Relaxed structures: Si0.0625Ge0.9375/Si0.875Ge0.03125Sn0.09375 on Si(001)

Each layer is strained to the substrate's lattice, and an alloy is one quasirandom cell.

A superlattice of the two layers (Ge47Si46Sn3), relaxed in r2SCAN:
96
Lattice="7.682 0 0 0 7.682 0 0 0 34.2108" pbc="T T T"
Ge 3.853 3.844 0.641
Ge 7.67 3.843 0.648
Ge 0.021 7.672 0.656
Ge 3.822 7.671 0.668
Ge 1.921 3.841 2.096
Ge 5.76 3.847 2.12
Si 1.917 7.675 2.096
Ge 5.766 7.672 2.112
Ge 1.92 1.89 3.528
Ge 1.917 5.786 3.539
Ge 5.761 1.917 3.562
Ge 5.765 5.762 3.58
Ge 0.007 1.916 5.009
Ge 3.833 1.915 5.009
Ge 0.009 5.764 5.031
Ge 3.832 5.765 5.017
Ge 0.002 0.009 6.488
Ge 3.838 0.001 6.477
Ge 0.005 3.83 6.482
Ge 3.835 3.838 6.472
Ge 1.925 0.007 7.944
Ge 5.756 0.007 7.941
Ge 1.924 3.833 7.945
Ge 5.757 3.834 7.943
Ge 1.948 1.919 9.419
Ge 5.732 1.916 9.425
Ge 1.92 5.763 9.391
Ge 5.761 5.766 9.397
Ge 0.004 1.912 10.856
Si 3.835 1.917 10.855
Ge 0.004 5.772 10.856
Ge 3.836 5.765 10.855
Ge 0.028 0.002 12.339
Ge 3.811 0.03 12.301
Ge 0.003 3.841 12.298
Ge 3.836 3.813 12.283
Ge 5.76 3.836 13.743
Si 1.933 0.008 13.76
Ge 5.748 0.009 13.755
Ge 1.92 3.838 13.76
Ge 1.92 1.895 15.204
Ge 5.76 1.928 15.215
Ge 1.928 5.793 15.191
Ge 5.752 5.759 15.193
Ge 7.679 1.911 16.677
Ge 3.841 1.952 16.676
Ge 3.846 5.737 16.666
Ge 7.674 5.777 16.651
Si -0.001 3.853 18.047
Si 3.84 3.851 18.113
Ge 3.86 7.68 18.106
Si 7.66 7.676 18.092
Si 5.796 3.847 19.448
Si 1.885 3.86 19.431
Si 1.889 7.672 19.435
Si 5.789 0.001 19.522
Si 1.887 1.917 20.752
Si 1.889 5.776 20.812
Si 5.792 1.952 20.858
Si 5.79 5.738 20.865
Si 3.786 2.007 22.095
Si 3.814 5.683 22.142
Si 0.058 1.911 22.219
Si 0.025 5.789 22.263
Si 0.141 3.831 23.548
Si 3.681 3.826 23.526
Si 0.041 0.032 23.67
Sn 3.825 0.025 23.669
Sn 5.748 3.734 24.951
Si 5.895 0.126 25.105
Si 1.909 3.837 25.074
Si 1.811 7.678 25.208
Si 1.898 1.944 26.515
Si 1.89 5.728 26.526
Si 5.794 1.856 26.624
Sn 5.789 5.833 26.626
Si 3.819 1.92 27.901
Si 0.032 1.931 27.97
Si 3.698 5.744 28.008
Si 0.146 5.738 28.081
Si 3.817 3.809 29.326
Si 0.052 0.018 29.365
Ge 3.784 0.018 29.36
Si 0.027 3.809 29.391
Si 1.937 3.802 30.749
Si 5.749 3.834 30.703
Si 5.783 7.678 30.694
Si 1.894 0.027 30.799
Si 5.761 1.908 32.077
Si 1.922 5.746 32.091
Si 5.761 5.763 32.071
Si 1.924 1.926 32.153
Si 3.845 5.764 33.444
Si 7.68 5.753 33.442
Si 3.858 1.909 33.47
Si 7.667 1.92 33.466
